Relaxed point defects in Nb5N6 (P63/mcm)

Each is one defect in a periodic cell, named by the atoms that it adds and removes. Nearby atoms may have rearranged, and its site needn't be the most stable one. Unless it was free, the lattice is the bulk crystal's, which may come from another functional.

Re in place of one Nb atom (N48Nb39Re), relaxed in r2SCAN:
88
Lattice="0 0 10.4047 10.4206 0 0 -5.2103 9.0245 0" pbc="T T T"
Nb 2.38 1.634 0
Nb 8.04 1.634 0
Nb 5.21 2.927 0
Re 0 3.008 0
Nb 0 5.757 0
Nb 5.21 6.016 0
Nb -2.535 7.561 0
Nb 2.535 7.561 0
N 3.393 0.008 1.262
N 8.635 0.022 1.261
N 0.849 1.536 1.341
N 6.126 1.57 1.262
N -1.7 3.009 1.341
N 3.479 2.955 1.261
N 0.85 4.48 1.341
N 6.022 4.512 1.262
N -1.693 6.047 1.261
N 3.501 6.066 1.262
N 0.902 7.447 1.262
N -4.313 7.472 1.262
Nb 6.898 0.016 2.595
Nb 4.353 1.453 2.595
Nb 9.562 1.462 2.641
Nb 1.768 3.037 2.641
Nb 6.953 3.068 2.625
Nb -0.909 4.525 2.641
Nb 4.297 4.511 2.604
Nb -3.45 5.978 2.604
Nb 1.786 5.982 2.625
Nb -0.83 7.555 2.595
Nb 4.364 7.56 2.604
Nb -3.528 9 2.625
N 0.881 1.508 3.947
N 6.086 1.545 3.931
N 3.5 2.965 3.939
N 8.681 2.995 3.947
N 0.859 4.521 3.947
N 6.031 4.516 3.938
N -1.713 6.06 3.939
N 3.501 6.056 3.938
N 0.901 7.494 3.931
N 6.099 7.477 3.938
N -1.776 9.01 3.931
N 3.423 9.023 3.939
Nb 2.583 1.517 5.202
Nb 7.838 1.517 5.202
Nb 0 3.008 5.202
Nb 5.21 2.987 5.202
Nb 0 5.991 5.202
Nb 5.21 6.016 5.202
Nb -2.586 7.531 5.202
Nb 2.586 7.531 5.202
N 4.335 1.545 6.473
N 9.539 1.508 6.457
N 1.74 2.995 6.457
N 6.921 2.965 6.466
N -0.859 4.521 6.457
N 4.39 4.516 6.467
N 1.713 6.06 6.466
N 6.919 6.056 6.467
N -0.901 7.494 6.473
N 4.322 7.477 6.467
N -3.423 9.023 6.466
N 1.776 9.01 6.473
Nb 3.523 0.016 7.81
Nb 0.859 1.462 7.763
Nb 6.068 1.453 7.81
Nb 8.653 3.037 7.763
Nb 3.468 3.068 7.78
Nb 0.909 4.525 7.763
Nb 6.124 4.511 7.801
Nb -1.786 5.982 7.78
Nb 3.45 5.978 7.801
Nb -4.364 7.56 7.801
Nb 0.83 7.555 7.81
Nb 3.528 9 7.78
N 1.786 0.022 9.144
N 7.028 0.008 9.142
N -0.849 1.536 9.064
N 4.295 1.57 9.142
N 1.7 3.009 9.064
N 6.942 2.955 9.144
N -0.85 4.48 9.064
N 4.398 4.512 9.143
N 1.693 6.047 9.144
N -3.501 6.066 9.143
N -0.902 7.447 9.142
N 4.313 7.472 9.143

Re in place of one N atom (N47Nb40Re), relaxed in r2SCAN:
88
Lattice="0 0 10.4047 10.4206 0 0 -5.2103 9.0245 0" pbc="T T T"
Nb 7.839 1.509 0.006
Nb 0.027 3.022 0
Nb 5.226 3.014 0.036
Nb 0.006 6.009 0.035
Nb 2.637 7.512 0.028
N 0.922 1.546 1.254
N 6.131 1.536 1.279
N -1.69 2.983 1.27
N 3.517 2.971 1.28
N 0.865 4.505 1.295
N 6.09 4.527 1.264
N -1.695 6.061 1.279
N 3.525 6.057 1.292
N -4.294 7.489 1.276
N 0.914 7.49 1.275
N -1.726 9.023 1.27
N 3.46 9.023 1.287
Nb -3.471 9.023 2.546
Nb -0.821 1.475 2.563
Nb 4.396 1.466 2.61
Nb 1.799 3.045 2.6
Nb 7.008 3.051 2.599
Nb -0.883 4.512 2.619
Nb 4.331 4.518 2.596
Nb -3.409 5.991 2.603
Nb 1.785 5.972 2.608
Nb -0.823 7.559 2.609
Nb 4.39 7.555 2.599
Nb 1.732 9.02 2.61
N 3.435 0 3.928
N 0.924 1.478 3.893
N 6.115 1.54 3.929
N -1.687 2.944 3.944
N 3.516 2.938 3.944
N 6.108 4.517 3.879
N -1.698 6.096 3.942
N 0.901 7.505 3.911
N 8.727 0.011 4.011
N 0.836 4.5 3.957
N 3.519 6.058 3.951
N -4.348 7.576 4.013
Nb 7.726 1.548 5.174
Nb 0.059 2.939 5.238
Nb 5.191 3.103 5.199
Nb 5.235 5.84 5.215
Nb 0.025 6.037 5.206
Nb 2.519 7.449 5.226
Nb 2.651 1.425 5.323
Nb -2.595 7.603 5.297
Re 0.238 0.133 5.365
N 4.379 7.563 6.417
N 9.518 1.503 6.529
N 4.363 1.563 6.503
N 1.719 2.987 6.503
N 6.938 2.968 6.497
N -0.793 4.493 6.481
N 1.743 6.029 6.534
N 6.902 6.049 6.484
N -0.833 7.466 6.485
N 1.814 9.02 6.493
N 4.349 4.521 6.554
Nb 6.076 1.466 7.829
Nb -1.754 3.052 7.844
Nb 3.459 3.053 7.827
Nb 0.923 4.519 7.825
Nb 6.133 4.509 7.832
Nb -1.745 5.965 7.81
Nb 3.458 5.982 7.847
Nb 6.039 7.543 7.813
Nb 0.877 7.553 7.84
Nb -1.618 9.01 7.754
Nb 0.822 1.492 7.851
Nb 3.516 9.019 7.875
N -3.402 9.023 9.033
N 4.335 1.555 9.146
N -0.823 4.519 9.143
N -3.46 6.051 9.138
N -0.877 7.466 9.142
N -0.882 1.529 9.184
N 1.753 2.992 9.16
N 6.947 2.981 9.161
N 4.387 4.515 9.171
N 1.741 6.044 9.181
N 4.33 7.504 9.158
N 1.784 9.019 9.169
Nb 2.632 1.471 10.38
Nb 5.251 6.024 10.402
Nb -2.576 7.569 10.367
